Relaxed structures: P6/mmm YSi2(10-10) on Pnnm CaCl2(010)

3 cells of YSi2(10-10) on 2 of CaCl2(010), with [1-210] along [001]; the film is strained by +4.0% and +1.9% in the plane and −2.6% along its normal. The learned potential PET-MAD placed the film on the substrate, for up to three pairs of terminations. DFT then relaxed up to 6 Å on each side of the interface, with the rest of the substrate held and the rest of the film rigid, and the same atoms of each slab alone.

The interface (12 Ca, 24 Cl, 24 Si and 12 Y atoms), relaxed in r2SCAN+rVV10:
72
Lattice="4.1424 0 0 0 12.407 0 0 0 46.08" pbc="T T F"
Cl 0.005 4.192 6.603
Cl 0.005 10.395 6.603
Ca 2.074 3.147 7.888
Ca 2.074 9.351 7.888
Cl 0.004 1.544 8.844
Cl 0.004 7.747 8.844
Cl 2.073 4.706 10.092
Cl 2.073 10.91 10.092
Ca 0 0 11.082
Ca 0 6.204 11.082
Cl 2.071 1.423 12.155
Cl 2.071 7.627 12.155
Cl 0 4.525 13.23
Cl 0 10.728 13.23
Ca 2.071 3.102 14.31
Ca 2.071 9.305 14.31
Cl 0 1.679 15.391
Cl 0 7.882 15.391
Cl 2.071 4.78 16.465
Cl 2.071 10.984 16.465
Ca 0 0 17.546
Ca 0 6.204 17.546
Cl 2.071 1.423 18.627
Cl 2.071 7.627 18.627
Cl 0 4.525 19.701
Cl 0 10.728 19.701
Ca 2.071 9.285 20.7
Ca 2.071 3.14 20.868
Cl 0 7.8 21.684
Cl 0 1.716 21.948
Cl 2.07 10.965 22.769
Cl 2.071 4.864 23.177
Ca 4.142 6.512 24.034
Ca 4.141 12.206 23.971
Cl 2.071 8.211 24.776
Cl 2.07 1.127 24.988
Si 4.142 10.765 26.848
Si 0 2.729 27.007
Si 0 6.429 27.029
Y 2.071 8.609 27.585
Y 2.071 0.578 27.751
Y 2.072 4.573 28.169
Si 0 10.824 29.098
Si 0 2.51 29.237
Si 0 6.697 29.237
Si 2.071 2.492 30.318
Si 2.071 6.685 30.312
Si 2.071 10.798 30.289
Y 4.142 0.459 31.471
Y 4.141 4.598 31.526
Y 4.141 8.75 31.452
Si 2.071 2.542 32.585
Si 2.071 6.677 32.585
Si 2.071 10.813 32.585
Si 4.141 2.531 33.689
Si 4.141 6.667 33.689
Si 4.141 10.802 33.689
Y 2.065 0.469 34.805
Y 2.065 4.604 34.805
Y 2.065 8.74 34.805
Si 4.138 2.536 35.993
Si 4.138 6.672 35.993
Si 4.138 10.807 35.993
Si 2.071 2.541 37.141
Si 2.071 6.677 37.141
Si 2.071 10.812 37.141
Y 4.136 0.468 38.34
Y 4.136 4.604 38.34
Y 4.136 8.739 38.34
Si 2.06 2.533 39.41
Si 2.06 6.668 39.41
Si 2.06 10.804 39.41

The strained slab of P6/mmm YSi2(10-10) alone (24 Si and 12 Y atoms), relaxed in r2SCAN+rVV10:
36
Lattice="4.1424 0 0 0 12.407 0 0 0 25.6" pbc="T T F"
Si 4.138 2.534 6.591
Si 4.138 6.67 6.591
Si 4.138 10.806 6.591
Y 2.067 0.468 7.676
Y 2.067 4.603 7.676
Y 2.067 8.739 7.676
Si 4.139 2.538 8.852
Si 4.139 6.674 8.852
Si 4.139 10.81 8.852
Si 2.067 2.531 9.972
Si 2.067 6.666 9.972
Si 2.067 10.802 9.972
Y 4.138 0.467 11.147
Y 4.139 4.602 11.147
Y 4.139 8.738 11.147
Si 2.07 2.541 12.252
Si 2.07 6.676 12.252
Si 2.07 10.812 12.252
Si 4.14 2.53 13.356
Si 4.14 6.665 13.356
Si 4.14 10.801 13.356
Y 2.063 0.468 14.472
Y 2.063 4.603 14.472
Y 2.063 8.739 14.472
Si 4.137 2.535 15.659
Si 4.137 6.67 15.659
Si 4.137 10.806 15.659
Si 2.07 2.54 16.808
Si 2.07 6.676 16.808
Si 2.07 10.811 16.808
Y 4.135 0.467 18.007
Y 4.135 4.603 18.007
Y 4.135 8.738 18.007
Si 2.059 2.532 19.077
Si 2.059 6.667 19.077
Si 2.059 10.803 19.077
